Relaxed structures from a DFT study of randomly placed Si vacancies in MoSi2 (I4/mmm); 5.8 per 100 lattice sites, or 9% of the Si sites

They can include metastable forms, forms that only their symmetry keeps from distorting, and reference structures, such as a clean host or a free molecule. Many lattices were held, and may come from another functional. Learned potentials proposed many of the starting structures, and made any amorphous part.

A periodic cell (63 Mo and 115 Si atoms), relaxed in PBEsol with the lattice free:
178
Lattice="-11.062 4.7365 3.9305 6.3242 9.4676 7.8758 1.573 7.8849 -11.8011" pbc="T T T"
Si 1.564 7.873 -9.167
Si -4.682 10.947 -9.211
Si -1.657 10.936 -9.202
Si 1.56 11.022 -9.171
Mo -0.028 6.306 -7.872
Mo -0.002 9.443 -7.855
Mo -3.167 12.573 -7.901
Mo -0.014 12.604 -7.875
Mo 3.139 12.602 -7.866
Mo -3.167 9.5 -7.716
Si 1.607 7.843 -6.56
Si 1.57 14.178 -6.557
Si -1.609 7.851 -6.512
Si -7.901 11.039 -6.549
Si -1.53 11.047 -6.535
Si 1.57 11.024 -6.537
Si -4.797 11.072 -6.527
Si 4.834 14.09 -6.516
Si -4.704 14.153 -6.549
Si -1.63 14.15 -6.543
Si 0.111 6.318 -5.276
Si -3.203 6.272 -5.243
Si -6.237 9.443 -5.23
Si -0.061 9.386 -5.223
Si 3.147 9.398 -5.226
Si -6.284 12.631 -5.22
Si -0.064 12.609 -5.219
Si 3.193 12.601 -5.221
Si -3.162 15.713 -5.224
Si 6.309 15.736 -5.224
Si -6.332 15.767 -5.249
Mo -7.897 11.006 -3.974
Mo 1.532 4.774 -3.92
Mo -1.581 7.682 -3.923
Mo -4.698 7.873 -3.946
Mo 1.567 7.879 -3.938
Mo -4.809 11.04 -3.907
Mo -1.568 10.96 -3.933
Mo 1.545 11.012 -3.921
Mo 4.69 11.003 -3.902
Mo -7.907 14.194 -3.931
Mo -4.781 14.218 -3.909
Mo -1.567 14.222 -3.908
Mo 1.563 14.171 -3.931
Mo 4.694 14.22 -3.909
Mo -1.528 4.981 -3.85
Si -3.18 12.607 -2.715
Si 0 3.242 -2.623
Si -6.273 9.425 -2.593
Si -3.146 9.392 -2.647
Si -0.049 9.372 -2.614
Si -9.481 9.457 -2.603
Si 3.136 9.46 -2.617
Si -6.322 12.608 -2.596
Si -0.043 12.569 -2.63
Si 3.139 12.601 -2.608
Si -6.241 15.843 -2.583
Si -0.021 15.783 -2.618
Si 3.159 15.817 -2.646
Si 6.297 15.775 -2.618
Si -3.244 15.859 -2.587
Si -3.265 18.842 -2.588
Si -4.698 4.758 -1.339
Si -1.576 4.753 -1.277
Si 1.568 4.781 -1.32
Si -4.735 7.886 -1.297
Si 1.541 7.866 -1.311
Si -4.788 11.043 -1.312
Si -1.617 10.965 -1.32
Si 4.75 11.047 -1.311
Si -4.734 14.241 -1.299
Si -1.586 14.181 -1.323
Si 1.57 14.211 -1.318
Si 4.718 14.186 -1.306
Si -1.615 17.36 -1.297
Si 1.699 17.481 -1.34
Si 4.604 17.472 -1.331
Si 1.552 11.008 -1.227
Mo 0.006 0.012 -0.003
Mo -3.125 3.199 -0.033
Mo 0.001 3.156 0.013
Mo -6.293 6.295 0.012
Mo -3.141 6.332 0.031
Mo 3.162 6.324 0.007
Mo -0.027 9.437 -0.004
Mo -6.276 9.456 0.016
Mo -3.189 9.493 0.029
Mo 3.163 9.454 -0.013
Mo -6.294 12.644 0.031
Mo -3.157 12.608 -0.002
Mo -0.024 12.617 -0.023
Mo 3.149 12.614 -0.036
Mo 6.325 12.64 -0.003
Mo -3.124 15.742 0.031
Mo 0.02 15.786 -0.003
Mo 3.156 15.774 0.008
Mo 0 18.936 0.004
Mo -3.124 18.972 0.035
Mo -0.016 6.32 0.051
Si -7.908 7.915 1.204
Si -1.595 7.918 1.246
Si -7.936 11.046 1.234
Si -4.749 17.357 1.189
Si -1.636 1.57 1.289
Si -7.9 4.745 1.298
Si -4.729 4.708 1.286
Si -1.592 4.714 1.319
Si 1.566 4.754 1.294
Si -4.757 7.897 1.311
Si 1.586 7.951 1.312
Si -4.756 11.04 1.308
Si -1.525 11.04 1.303
Si 4.689 11.079 1.314
Si 1.581 14.145 1.286
Si -4.746 14.201 1.304
Si -1.568 14.209 1.299
Si 1.583 17.34 1.309
Si -1.572 17.356 1.317
Si 4.693 14.171 1.353
Si -9.482 6.341 2.61
Si -6.316 6.301 2.62
Si -3.165 6.302 2.617
Si -0.001 6.335 2.615
Si 3.149 6.321 2.633
Si -6.347 9.472 2.615
Si -3.144 9.472 2.629
Si 0.067 9.526 2.621
Si 3.123 9.551 2.629
Si -6.337 12.636 2.631
Si -3.152 12.631 2.628
Si 0.052 12.611 2.626
Si -3.17 15.796 2.628
Si 0.03 15.762 2.635
Si -3.186 18.928 2.626
Si 6.313 12.67 2.655
Mo -7.901 4.724 3.922
Mo -7.908 7.888 3.924
Mo -4.737 7.887 3.931
Mo -1.577 7.889 3.929
Mo 1.59 7.872 3.942
Mo 4.741 7.915 3.926
Mo -4.737 11.061 3.937
Mo -1.585 11.065 3.94
Mo 4.741 11.097 3.944
Mo -1.567 14.214 3.93
Mo 1.593 14.157 3.921
Mo -1.552 17.38 3.904
Mo 1.597 11.069 4.02
Mo -4.732 14.227 3.953
Si -9.469 6.302 5.234
Si -6.315 9.461 5.233
Si -3.166 9.459 5.241
Si 0.029 9.496 5.238
Si -6.329 12.651 5.246
Si -3.155 12.654 5.248
Si 3.199 12.711 5.197
Si 0.064 15.808 5.239
Si 3.16 9.466 5.252
Si -0.003 12.643 5.265
Si -3.122 15.849 5.27
Si -1.57 7.893 6.556
Si 1.58 7.888 6.554
Si -4.737 11.06 6.566
Si -1.569 11.054 6.565
Si 1.589 11.067 6.643
Si 4.732 11.072 6.556
Si -4.754 14.237 6.558
Si -1.573 14.274 6.573
Mo -0.033 9.435 7.844
Mo 3.198 9.447 7.838
Mo -6.321 9.47 7.777
Mo -0.025 12.677 7.839
Mo -3.158 9.478 7.859
Mo -3.172 12.63 7.873
Mo -3.201 15.788 7.889
Si -1.537 11.048 9.158
Si -4.759 14.226 9.167
Si -3.157 12.617 10.477

A periodic cell (63 Mo and 115 Si atoms), relaxed in PBEsol with the lattice free:
178
Lattice="-11.0645 4.7145 3.9396 6.3282 9.4398 7.8811 -1.5789 7.8773 -11.8374" pbc="T T T"
Si -1.566 7.875 -9.211
Si -1.61 11.043 -9.191
Mo 0.011 9.461 -7.98
Mo -6.344 9.448 -7.873
Mo -3.132 9.434 -7.878
Si -4.722 11.028 -6.652
Si -4.747 7.904 -6.57
Si -10.95 10.922 -6.559
Si -7.935 14.136 -6.555
Si -1.504 7.954 -6.546
Si -8.033 10.899 -6.538
Si -1.5 10.958 -6.549
Si -1.595 14.172 -6.543
Si -3.156 6.301 -5.267
Si -3.106 9.453 -5.253
Si -3.222 12.579 -5.277
Si 0.018 6.351 -5.248
Si -6.36 9.516 -5.232
Si -9.437 12.542 -5.245
Si 0.004 12.567 -5.246
Si -0.024 15.771 -5.228
Mo -1.584 4.706 -3.953
Mo -4.736 7.857 -3.952
Mo -7.956 14.184 -3.953
Mo -7.867 7.823 -3.927
Mo -1.611 7.834 -3.918
Mo -7.911 11.038 -3.917
Mo -4.712 10.998 -3.949
Mo -11.086 11.053 -3.93
Mo -1.603 11.06 -3.925
Mo 1.615 11.065 -3.923
Mo -4.692 14.172 -3.94
Mo -1.583 14.171 -3.928
Mo 1.578 14.188 -3.935
Mo -1.552 17.302 -3.896
Mo 1.571 17.33 -3.893
Si -6.324 6.281 -2.65
Si -6.328 9.448 -2.653
Si 0.012 9.435 -2.724
Si -9.47 9.46 -2.743
Si -6.336 12.597 -2.738
Si -6.354 15.748 -2.745
Si -3.178 15.778 -2.654
Si 0.019 3.15 -2.647
Si -3.154 6.284 -2.65
Si 0.024 6.294 -2.639
Si -3.165 9.453 -2.647
Si -3.166 12.589 -2.641
Si 0.002 12.586 -2.634
Si 3.179 12.596 -2.646
Si -9.523 12.662 -2.607
Si -9.545 15.685 -2.614
Si 0.009 15.741 -2.622
Si 3.183 15.76 -2.637
Si -4.746 4.686 -1.335
Si -1.579 4.716 -1.322
Si -4.735 7.845 -1.317
Si -11.051 7.862 -1.331
Si -7.906 7.86 -1.326
Si -1.576 7.859 -1.327
Si 1.592 7.851 -1.25
Si -7.908 11.022 -1.342
Si -4.741 11.027 -1.327
Si -1.552 10.983 -1.304
Si 1.584 11.006 -1.326
Si -7.941 14.173 -1.314
Si -4.76 14.174 -1.342
Si -1.585 14.168 -1.305
Si 1.591 14.177 -1.303
Si -7.909 17.327 -1.347
Si -4.754 17.303 -1.344
Si -1.574 17.316 -1.345
Si 1.587 17.386 -1.311
Mo -3.157 3.111 -0.104
Mo -6.31 9.43 -0.085
Mo 0.011 9.421 -0.053
Mo -3.157 18.891 -0.135
Mo 0.013 3.148 -0.02
Mo -9.465 6.281 -0.005
Mo -6.303 6.263 -0.006
Mo -3.173 6.281 -0.004
Mo -0.028 6.261 -0.03
Mo -9.484 9.421 -0.029
Mo -3.163 9.422 -0.011
Mo 3.2 9.458 -0.042
Mo -9.442 12.551 0.031
Mo -6.309 12.596 -0.025
Mo -3.16 12.578 -0.001
Mo 0.008 12.597 -0.007
Mo 3.168 12.6 -0.015
Mo -3.154 15.736 -0.012
Mo -6.308 15.755 -0.021
Mo 0.004 15.753 0
Mo 3.177 15.75 -0.004
Mo -6.333 18.899 -0.017
Si -1.61 1.642 1.334
Si -7.877 4.645 1.286
Si -1.635 4.655 1.336
Si 1.577 4.773 1.311
Si -1.569 7.848 1.301
Si -7.81 7.939 1.331
Si -4.81 10.929 1.333
Si -1.552 10.949 1.332
Si 1.589 10.946 1.29
Si -7.842 10.957 1.317
Si -7.901 14.143 1.292
Si 1.584 14.15 1.302
Si -4.738 14.165 1.291
Si -1.578 14.161 1.307
Si 4.766 14.179 1.302
Si -4.626 17.422 1.318
Si -1.663 17.439 1.34
Si -4.652 4.65 1.36
Si -4.797 7.92 1.364
Si -6.248 3.16 2.64
Si -9.47 6.276 2.607
Si -6.326 6.323 2.644
Si 0.087 6.423 2.596
Si 3.023 6.456 2.624
Si -9.428 9.44 2.632
Si -3.167 9.422 2.65
Si 3.166 9.408 2.625
Si -6.319 12.526 2.621
Si 0.019 12.486 2.626
Si 3.165 12.55 2.61
Si -3.158 12.554 2.611
Si -6.315 15.738 2.602
Si 0.002 15.741 2.616
Si -3.152 15.786 2.627
Si -6.259 18.893 2.63
Si -3.122 6.253 2.651
Mo -11.053 4.72 3.943
Mo -7.901 4.708 3.918
Mo -4.763 4.759 3.944
Mo -4.694 7.81 3.945
Mo -1.55 7.861 3.932
Mo 1.623 10.933 3.895
Mo -7.901 11.009 3.944
Mo -1.634 11.024 3.939
Mo 4.79 11.026 3.893
Mo -4.733 14.14 3.924
Mo -1.578 14.138 3.921
Mo 1.586 14.137 3.916
Mo -4.761 17.279 3.95
Mo -1.52 4.767 3.962
Mo 1.57 4.76 3.951
Mo -7.926 7.836 3.958
Mo -4.733 11.017 3.957
Mo 1.427 8.085 4.107
Si 3.107 6.388 5.241
Si -6.326 9.43 5.193
Si -3.166 12.547 5.249
Si 0.006 12.484 5.212
Si 3.165 12.491 5.213
Si -6.375 12.582 5.245
Si -6.311 15.732 5.229
Si -3.148 15.728 5.232
Si -9.464 6.297 5.259
Si -3.117 6.324 5.275
Si -3.119 9.435 5.26
Si 1.563 10.956 6.501
Si 4.765 10.983 6.549
Si -7.85 7.912 6.571
Si -1.605 7.894 6.568
Si 4.706 7.905 6.559
Si -4.793 10.956 6.57
Si -1.573 11.002 6.618
Si -4.725 14.14 6.559
Si -1.566 14.13 6.561
Mo 0.054 12.591 7.841
Mo -6.394 9.499 7.901
Mo -3.161 9.457 7.887
Mo -6.316 12.589 7.874
Mo -3.185 12.59 7.859
Si -4.706 11.012 9.179
Si 1.562 11.073 9.198
Si -4.787 14.157 9.173
Si -3.175 12.584 10.485

A periodic cell (63 Mo and 115 Si atoms), relaxed in PBEsol with the lattice free:
178
Lattice="-4.7358 -4.7385 11.8364 -9.4529 9.4758 0.0067 -6.289 -9.4685 -7.8771" pbc="T T T"
Mo -6.29 -9.466 -7.866
Mo -9.419 -6.298 -7.856
Si -11.003 -4.722 -6.564
Si -14.166 -1.583 -6.565
Si -7.823 -7.853 -6.548
Si -9.41 -6.289 -5.23
Si -6.212 -6.242 -5.195
Si -12.597 -3.16 -5.243
Si -9.381 -3.143 -5.233
Si -15.752 0.013 -5.235
Si -12.583 0.082 -5.247
Mo -14.174 -1.579 -4.02
Mo -11.008 -7.878 -3.909
Mo -7.847 -7.886 -3.914
Mo -11.022 -4.713 -3.93
Mo -7.88 -4.75 -3.892
Mo -4.675 -4.717 -3.89
Mo -17.311 -1.562 -3.912
Mo -11.019 -1.568 -3.941
Mo -7.891 -1.537 -3.907
Mo -14.181 1.576 -3.924
Mo -11.019 1.569 -3.91
Si -6.259 -3.144 -2.711
Si -12.579 3.173 -2.673
Si -9.425 -9.461 -2.587
Si -12.587 -6.304 -2.606
Si -9.434 -6.301 -2.612
Si -6.252 -6.298 -2.61
Si -15.7 -3.117 -2.612
Si -12.691 -3.069 -2.589
Si -9.445 -3.136 -2.62
Si -3.073 -3.143 -2.596
Si -12.68 -0.064 -2.587
Si -15.64 -0.04 -2.582
Si -9.459 0.009 -2.628
Si -6.246 0.005 -2.629
Si -9.558 3.255 -2.585
Si -7.842 -7.88 -1.298
Si -14.168 -4.697 -1.285
Si -11.028 -4.725 -1.294
Si -7.854 -4.723 -1.298
Si -4.676 -4.703 -1.302
Si -11.078 -1.572 -1.28
Si -7.846 -1.579 -1.31
Si -1.607 -1.593 -1.314
Si -17.242 -1.548 -1.292
Si -4.647 -1.538 -1.322
Si -4.634 1.5 -1.331
Si -14.117 1.598 -1.269
Si -11.027 1.585 -1.322
Si -7.894 1.585 -1.309
Si -7.953 4.733 -1.283
Si -11.012 -7.886 -1.185
Mo -12.484 3.251 -0.061
Mo -9.415 -9.499 -0.015
Mo -12.631 -6.282 -0.003
Mo -9.414 -6.289 0.003
Mo -6.275 -6.292 0.018
Mo -15.767 -3.198 0.009
Mo -12.577 -3.179 0.043
Mo -9.442 -3.151 0.021
Mo -6.286 -3.145 0.012
Mo -3.175 -3.127 0.04
Mo -12.573 0.037 0.04
Mo -9.448 -0.008 0.02
Mo -6.298 0.007 0.022
Mo -15.729 0.081 0.03
Mo -9.446 3.084 0.027
Mo -6.293 3.15 0.006
Mo -9.424 6.375 0.006
Mo -3.13 0.003 0.095
Si -17.237 -1.561 1.211
Si -14.196 -1.563 1.247
Si -14.119 -7.893 1.317
Si -7.866 -7.884 1.316
Si -11.034 -4.783 1.319
Si -4.66 -4.763 1.34
Si -17.336 -4.727 1.335
Si -14.195 -4.722 1.335
Si -7.856 -4.743 1.329
Si -11.045 -1.577 1.327
Si -7.869 -1.582 1.324
Si -4.707 -1.593 1.332
Si -1.555 -1.614 1.314
Si -11.056 1.594 1.347
Si -7.893 1.588 1.325
Si -4.716 1.585 1.323
Si -14.066 1.704 1.349
Si -7.945 4.728 1.297
Si -10.977 -11.017 1.376
Si -12.589 -9.498 2.64
Si -15.752 -6.317 2.642
Si -12.585 -6.329 2.636
Si -9.422 -6.346 2.644
Si -6.248 -6.321 2.65
Si -3.13 -3.208 2.645
Si -15.835 -3.098 2.649
Si -12.642 -3.138 2.646
Si -12.621 0.049 2.646
Si -3.128 0.006 2.646
Si -9.53 3.17 2.634
Si -6.305 3.169 2.644
Si -9.516 6.258 2.603
Si -9.458 -3.168 2.651
Si -6.283 -3.17 2.653
Si -15.814 -0.042 2.667
Si -9.459 0.003 2.651
Si -6.291 0.003 2.654
Mo -17.809 -1.589 3.579
Mo -10.996 -7.928 3.827
Mo -7.867 -7.958 3.938
Mo -11.029 -4.729 3.949
Mo -14.196 -1.571 3.927
Mo -7.876 4.724 3.946
Mo -10.986 -11.026 3.986
Mo -14.185 -7.893 3.954
Mo -17.329 -4.75 3.956
Mo -7.881 -4.757 3.963
Mo -14.191 -4.734 3.957
Mo -4.743 -4.729 3.981
Mo -11.037 -1.584 3.959
Mo -7.874 -1.583 3.956
Mo -4.717 -1.574 3.963
Mo -14.219 1.55 3.96
Mo -11.017 1.547 3.99
Mo -7.874 1.578 3.951
Mo -11.033 4.735 4.004
Si -15.971 -2.937 5.232
Si -12.633 3.126 5.172
Si -9.458 -9.397 5.286
Si -12.452 -9.347 5.326
Si -12.448 -6.466 5.284
Si -9.536 -6.43 5.29
Si -6.344 -6.382 5.256
Si -15.764 -6.29 5.264
Si -18.89 -3.159 5.28
Si -12.634 -3.162 5.258
Si -9.452 -3.183 5.268
Si -6.293 -3.18 5.267
Si -3.141 -3.147 5.281
Si -12.674 -0.013 5.261
Si -9.466 0.004 5.259
Si -6.286 0.012 5.272
Si -9.452 3.158 5.262
Si -7.931 -7.915 6.611
Si -11.038 -4.787 6.593
Si -4.723 -4.762 6.583
Si -14.196 -4.715 6.562
Si -14.247 -1.572 6.571
Si -11.043 -1.589 6.586
Si -7.87 -1.583 6.593
Si -4.738 -1.588 6.603
Si -14.228 1.538 6.562
Si -11.059 1.573 6.584
Si -7.878 1.575 6.595
Si -11.046 4.721 6.565
Si -7.877 -4.747 6.657
Mo -15.789 -0.007 7.819
Mo -9.42 -6.303 7.918
Mo -6.288 -6.341 7.87
Mo -3.148 -3.15 7.87
Mo -12.624 -3.149 7.896
Mo -9.489 -3.138 7.867
Mo -6.27 -3.141 7.886
Mo -12.61 -0.013 7.903
Mo -9.458 -0.009 7.901
Mo -6.319 -0.029 7.889
Mo -12.627 3.133 7.883
Mo -9.474 3.141 7.894
Si -4.773 -4.743 9.201
Si -11.042 -1.59 9.219
Si -7.872 -1.649 9.202
Si -14.317 1.468 9.248
Si -11.067 1.57 9.212
Si -6.289 -3.188 10.524
Si -9.447 -0.016 10.525
Si -12.645 3.199 10.516
Mo -11.034 1.571 11.829
